Relaxed structures from a DFT study of a 5-layer stack of MoS2 in AbA CaC AcA CaC AbA stacking; sites lettered from the bottom, anions in capitals

They can include metastable forms, forms that only their symmetry keeps from distorting, and reference structures, such as a clean host or a free molecule. Many lattices were held, and may come from another functional.

A free-standing sheet (5 Mo and 10 S atoms), relaxed in r2SCAN+rVV10:
15
Lattice="2.7463 -1.5856 0 2.7463 1.5856 0 0 0 43" pbc="T T F"
S 0 0 7.5
Mo 1.831 0 9.059
S 0 0 10.617
S 3.662 0 13.715
Mo 0 0 15.274
S 3.662 0 16.832
S 0 0 19.941
Mo 3.662 0 21.5
S 0 0 23.059
S 3.662 0 26.168
Mo 0 0 27.726
S 3.662 0 29.285
S 0 0 32.383
Mo 1.831 0 33.941
S 0 0 35.5

A free-standing sheet (5 Mo and 10 S atoms), relaxed in rev-vdW-DF2:
15
Lattice="2.7394 -1.5816 0 2.7394 1.5816 0 0 0 43" pbc="T T F"
S 0 0 7.58
Mo 1.826 0 9.151
S 0 0 10.723
S 3.653 0 13.741
Mo 0 0 15.314
S 3.653 0 16.886
S 0 0 19.927
Mo 3.653 0 21.5
S 0 0 23.073
S 3.653 0 26.114
Mo 0 0 27.686
S 3.653 0 29.259
S 0 0 32.277
Mo 1.826 0 33.849
S 0 0 35.42

A free-standing sheet (5 Mo and 10 S atoms), relaxed in optB86b-vdW:
15
Lattice="2.7376 -1.5805 0 2.7376 1.5805 0 0 0 43" pbc="T T F"
S 0 0 7.539
Mo 1.825 0 9.111
S 0 0 10.683
S 3.65 0 13.722
Mo 0 0 15.295
S 3.65 0 16.868
S 0 0 19.927
Mo 3.65 0 21.5
S 0 0 23.073
S 3.65 0 26.132
Mo 0 0 27.705
S 3.65 0 29.278
S 0 0 32.317
Mo 1.825 0 33.889
S 0 0 35.461

A free-standing sheet (5 Mo and 10 S atoms), relaxed in LDA:
15
Lattice="2.7023 -1.5602 0 2.7023 1.5602 0 0 0 43" pbc="T T F"
S 0 0 7.884
Mo 1.802 0 9.441
S 0 0 10.999
S 3.603 0 13.895
Mo 0 0 15.453
S 3.603 0 17.012
S 0 0 19.941
Mo 3.603 0 21.5
S 0 0 23.059
S 3.603 0 25.988
Mo 0 0 27.547
S 3.603 0 29.105
S 0 0 32.001
Mo 1.802 0 33.559
S 0 0 35.116
